Relaxed structures from a DFT study of SiH3Br adsorbed on W(110)

They can include metastable forms and reference structures, such as a clean host or a free molecule. Learned potentials proposed many of the starting structures, and made any amorphous part.

A slab (BrH3SiW64), relaxed in rev-vdW-DF2 with the first 32 atoms held:
69
Lattice="10.9878 0 0 -3.6626 10.3594 0 0 0 25" pbc="T T F"
W 0 0 6
W 2.747 0 6
W 5.494 0 6
W 8.241 0 6
W -0.916 2.59 6
W 1.831 2.59 6
W 4.578 2.59 6
W 7.325 2.59 6
W -1.831 5.18 6
W 0.916 5.18 6
W 3.663 5.18 6
W 6.41 5.18 6
W -2.747 7.769 6
W 0 7.769 6
W 2.747 7.769 6
W 5.494 7.769 6
W 0.916 1.295 8.243
W 3.663 1.295 8.243
W 6.41 1.295 8.243
W 9.156 1.295 8.243
W 0 3.885 8.243
W 2.747 3.885 8.243
W 5.494 3.885 8.243
W 8.241 3.885 8.243
W -0.916 6.475 8.243
W 1.831 6.475 8.243
W 4.578 6.475 8.243
W 7.325 6.475 8.243
W -1.831 9.064 8.243
W 0.916 9.064 8.243
W 3.663 9.064 8.243
W 6.41 9.064 8.243
W -0.003 0.006 10.469
W 5.495 0.002 10.496
W -0.907 2.593 10.495
W 1.847 2.607 10.459
W 4.59 2.586 10.492
W 7.34 2.594 10.492
W 0.911 5.185 10.494
W 3.665 5.185 10.484
W 6.414 5.175 10.49
W 9.153 5.186 10.488
W -0.023 7.774 10.486
W 2.73 7.773 10.496
W 5.477 7.755 10.461
W 8.228 7.779 10.498
W -0.916 10.358 10.5
W 4.582 10.354 10.504
W 2.734 3.884 12.649
W 1.816 6.459 12.647
W 4.554 6.46 12.638
W 0.949 1.339 12.671
W 3.634 1.335 12.659
W 6.399 1.316 12.712
W 9.196 1.31 12.72
W -0.016 3.893 12.659
W 5.468 3.881 12.655
W 8.242 3.888 12.68
W 7.317 6.447 12.651
W -0.94 6.49 12.653
W 3.701 9.006 12.663
W 6.381 9.025 12.694
W -1.805 9.098 12.705
W 0.878 9.088 12.684
H 7.894 2.206 13.805
Si 10.852 0.137 14.541
H 6.587 8.866 14.507
Br 2.404 9.912 14.778
H 10.893 0.127 16.036

A slab (BrH3SiW64), relaxed in rev-vdW-DF2 with the first 32 atoms held:
69
Lattice="10.9878 0 0 -3.6626 10.3594 0 0 0 25" pbc="T T F"
W 0 0 6
W 2.747 0 6
W 5.494 0 6
W 8.241 0 6
W -0.916 2.59 6
W 1.831 2.59 6
W 4.578 2.59 6
W 7.325 2.59 6
W -1.831 5.18 6
W 0.916 5.18 6
W 3.663 5.18 6
W 6.41 5.18 6
W -2.747 7.769 6
W 0 7.769 6
W 2.747 7.769 6
W 5.494 7.769 6
W 0.916 1.295 8.243
W 3.663 1.295 8.243
W 6.41 1.295 8.243
W 9.156 1.295 8.243
W 0 3.885 8.243
W 2.747 3.885 8.243
W 5.494 3.885 8.243
W 8.241 3.885 8.243
W -0.916 6.475 8.243
W 1.831 6.475 8.243
W 4.578 6.475 8.243
W 7.325 6.475 8.243
W -1.831 9.064 8.243
W 0.916 9.064 8.243
W 3.663 9.064 8.243
W 6.41 9.064 8.243
W 2.739 0.003 10.495
W 8.235 0.004 10.496
W 10.982 0.004 10.493
W 1.829 2.592 10.486
W 4.582 2.577 10.492
W 7.318 2.595 10.475
W 10.066 2.594 10.496
W -1.814 5.193 10.469
W 0.923 5.177 10.487
W 3.675 5.171 10.495
W 6.423 5.181 10.492
W 0.001 7.769 10.497
W 2.752 7.764 10.487
W 5.491 7.771 10.486
W 8.236 7.776 10.495
W 1.825 10.338 10.469
W 3.637 1.29 12.641
W -0.91 6.48 12.646
W 7.321 6.5 12.641
W 0.912 9.057 12.646
W 0.9 1.296 12.666
W 6.401 1.253 12.696
W 9.17 1.285 12.678
W 0.024 3.881 12.66
W 2.731 3.882 12.668
W 5.43 3.93 12.719
W 8.278 3.907 12.696
W 1.836 6.471 12.656
W 4.576 6.49 12.668
W 3.674 9.043 12.66
W -1.835 9.067 12.665
W 6.404 9.079 12.666
H 6.111 1.322 14.496
H 8.116 4.157 14.496
Si 6.953 2.853 14.551
H 5.544 3.849 14.581
Br 7.192 2.684 16.764

A slab (BrH3SiW64), relaxed in rev-vdW-DF2 with the first 32 atoms held:
69
Lattice="10.9878 0 0 -3.6626 10.3594 0 0 0 25" pbc="T T F"
W 0 0 6
W 2.747 0 6
W 5.494 0 6
W 8.241 0 6
W -0.916 2.59 6
W 1.831 2.59 6
W 4.578 2.59 6
W 7.325 2.59 6
W -1.831 5.18 6
W 0.916 5.18 6
W 3.663 5.18 6
W 6.41 5.18 6
W -2.747 7.769 6
W 0 7.769 6
W 2.747 7.769 6
W 5.494 7.769 6
W 0.916 1.295 8.243
W 3.663 1.295 8.243
W 6.41 1.295 8.243
W 9.156 1.295 8.243
W 0 3.885 8.243
W 2.747 3.885 8.243
W 5.494 3.885 8.243
W 8.241 3.885 8.243
W -0.916 6.475 8.243
W 1.831 6.475 8.243
W 4.578 6.475 8.243
W 7.325 6.475 8.243
W -1.831 9.064 8.243
W 0.916 9.064 8.243
W 3.663 9.064 8.243
W 6.41 9.064 8.243
W 5.489 0.011 10.491
W -0.913 2.587 10.492
W 1.838 2.582 10.5
W 4.584 2.612 10.466
W 7.331 2.59 10.493
W -1.826 5.178 10.494
W 0.919 5.177 10.487
W 3.659 5.186 10.488
W 6.408 5.178 10.495
W -0.015 7.761 10.485
W 2.734 7.777 10.496
W 5.485 7.773 10.481
W 8.223 7.758 10.47
W -0.906 10.345 10.487
W -3.659 10.357 10.496
W 4.579 10.355 10.485
W 6.427 1.306 12.638
W 5.497 3.898 12.643
W 4.586 6.495 12.65
W 7.342 6.482 12.646
W 0.894 1.321 12.69
W 3.676 1.338 12.691
W 9.15 1.313 12.659
W -0.001 3.873 12.664
W 2.735 3.904 12.66
W 8.243 3.897 12.667
W 1.844 6.45 12.667
W -0.906 6.466 12.654
W -1.846 9.04 12.697
W 0.98 9.019 12.729
W 3.676 9.074 12.668
W 6.387 9.073 12.67
H -3.168 9.873 13.776
H 3.762 1.251 14.543
H 1.068 9.183 14.569
Si -0.469 10.011 14.55
Br -0.796 9.973 16.758
